Relaxed structures: Fe(110) on CaMoO4(001) (scheelite structure)

The metal film is strained to fit the substrate, and the learned potential PET-MAD placed it. DFT then relaxed the substrate's upper half and the film's two nearest planes, with the rest of the film rigid.

The interface (8 Ca, 36 Fe, 8 Mo and 32 O atoms), relaxed in r2SCAN+rVV10:
84
Lattice="5.202 5.202 0 -5.202 5.202 0 0 0 28.6962" pbc="T T F"
O -0.864 1.443 5.5
O 0.867 3.76 5.501
O -0.864 6.645 5.5
O 0.867 8.961 5.501
Mo 0.002 2.601 6.484
Ca -2.599 5.202 6.517
Ca 2.603 5.202 6.517
Mo 0.002 7.803 6.484
O 1.293 1.712 7.385
O -1.29 3.489 7.385
O 1.293 6.915 7.385
O -1.29 8.691 7.385
O -3.95 4.361 8.304
O 1.252 4.361 8.304
O -1.25 6.042 8.303
O 3.952 6.042 8.303
Ca -2.6 2.601 9.239
Ca 2.602 2.601 9.239
Mo -5.201 5.202 9.254
Mo 0.001 5.202 9.254
O 0.794 1.262 10.218
O -0.794 3.94 10.218
O 0.794 6.464 10.218
O -0.794 9.142 10.218
O -3.405 3.895 11.126
O 1.779 3.91 11.094
O -1.791 6.479 11.132
O 3.424 6.477 11.103
Mo -2.593 5.181 12.045
Mo 2.607 5.186 12.009
Ca -0.001 7.78 12.125
Ca 0.008 2.582 12.154
O -1.339 4.397 13.028
O 3.851 4.372 12.968
O -3.86 5.955 13.011
O 1.364 5.99 12.979
O 1.324 3.388 14.132
O -1.273 1.733 14.154
O -1.278 7.068 14.197
O 1.348 8.509 14.153
Ca 0.078 5.284 14.744
Ca -0.069 10.241 14.742
Mo -2.502 2.635 15.112
Mo -2.717 7.657 15.135
O -3.539 6.114 15.745
O -1.481 4.033 15.827
O 1.81 6.397 16.066
O 3.596 3.749 16.16
Fe -2.523 4.888 17.397
Fe 0.933 1.406 17.483
Fe -0.723 3.203 17.494
Fe 2.144 3.701 17.547
Fe 3.296 6.113 17.506
Fe -1.26 7.231 17.608
Fe 1.505 7.802 17.572
Fe -0.216 9.508 17.615
Fe 0.465 5.518 17.657
Fe -0.47 1.138 19.49
Fe -2.191 2.876 19.496
Fe 0.685 3.432 19.492
Fe 3.574 4.021 19.543
Fe -3.924 4.605 19.486
Fe -1.061 5.168 19.479
Fe 1.872 5.756 19.529
Fe -2.786 6.901 19.488
Fe 0.117 7.492 19.54
Fe 0.986 1.405 21.488
Fe -0.748 3.139 21.488
Fe 2.142 3.717 21.488
Fe -2.482 4.873 21.488
Fe 0.408 5.451 21.488
Fe 3.298 6.029 21.488
Fe -1.326 7.185 21.488
Fe 1.564 7.763 21.488
Fe -0.17 9.497 21.488
Fe -0.459 1.116 23.507
Fe -2.193 2.85 23.507
Fe 0.697 3.428 23.507
Fe 3.587 4.006 23.507
Fe -3.927 4.584 23.507
Fe -1.037 5.162 23.507
Fe 1.853 5.74 23.507
Fe -2.771 6.896 23.507
Fe 0.119 7.474 23.507

The substrate's slab alone (8 Ca, 8 Mo and 32 O atoms), relaxed in r2SCAN+rVV10:
48
Lattice="5.202 5.202 0 -5.202 5.202 0 0 0 28.6962" pbc="T T F"
O -0.864 1.443 5.5
O 0.867 3.76 5.501
O -0.864 6.645 5.5
O 0.867 8.961 5.501
Mo 0.002 2.601 6.484
Ca -2.599 5.202 6.517
Ca 2.603 5.202 6.517
Mo 0.002 7.803 6.484
O 1.293 1.712 7.385
O -1.29 3.489 7.385
O 1.293 6.915 7.385
O -1.29 8.691 7.385
O -3.95 4.361 8.304
O 1.252 4.361 8.304
O -1.25 6.042 8.303
O 3.952 6.042 8.303
Ca -2.6 2.601 9.239
Ca 2.602 2.601 9.239
Mo -5.201 5.202 9.254
Mo 0.001 5.202 9.254
O 0.794 1.262 10.218
O -0.794 3.94 10.218
O 0.794 6.464 10.218
O -0.794 9.142 10.218
O -3.403 3.962 11.125
O 1.799 3.962 11.125
O -1.8 6.443 11.126
O 3.402 6.443 11.126
Ca 0.001 2.601 12.098
Mo -2.601 5.202 12.104
Mo 2.602 5.202 12.104
Ca 0.001 7.803 12.098
O -1.348 4.348 13.044
O 3.854 4.348 13.044
O -3.853 6.056 13.045
O 1.349 6.056 13.045
O -1.313 1.703 13.953
O 1.316 3.499 13.951
O -1.313 6.905 13.953
O 1.316 8.701 13.951
Ca -5.201 5.202 14.825
Ca 0.001 5.202 14.825
Mo -2.6 2.601 14.852
Mo 2.602 2.601 14.852
O -1.73 3.753 15.838
O 3.472 3.753 15.838
O -3.471 6.653 15.838
O 1.731 6.653 15.838

The strained film alone (36 Fe atoms), relaxed in r2SCAN+rVV10:
36
Lattice="5.202 5.202 0 -5.202 5.202 0 0 0 28.6962" pbc="T T F"
Fe 0.954 1.056 18.093
Fe -0.78 2.79 18.093
Fe 2.11 3.368 18.093
Fe -2.514 4.524 18.093
Fe 0.376 5.102 18.093
Fe 3.266 5.68 18.093
Fe -1.358 6.836 18.093
Fe 1.532 7.414 18.093
Fe -0.202 9.148 18.093
Fe -0.492 0.769 20.024
Fe -2.226 2.503 20.024
Fe 0.664 3.081 20.024
Fe 3.554 3.659 20.024
Fe -3.96 4.237 20.024
Fe -1.07 4.815 20.024
Fe 1.82 5.393 20.024
Fe -2.804 6.549 20.024
Fe 0.086 7.127 20.024
Fe 0.946 1.083 22.014
Fe -0.788 2.817 22.014
Fe 2.102 3.395 22.014
Fe -2.522 4.551 22.014
Fe 0.368 5.129 22.014
Fe 3.258 5.707 22.014
Fe -1.366 6.863 22.014
Fe 1.524 7.441 22.014
Fe -0.21 9.175 22.014
Fe -0.499 0.794 24.033
Fe -2.233 2.528 24.033
Fe 0.657 3.106 24.033
Fe 3.547 3.684 24.033
Fe -3.967 4.262 24.033
Fe -1.077 4.84 24.033
Fe 1.813 5.418 24.033
Fe -2.811 6.574 24.033
Fe 0.079 7.152 24.033
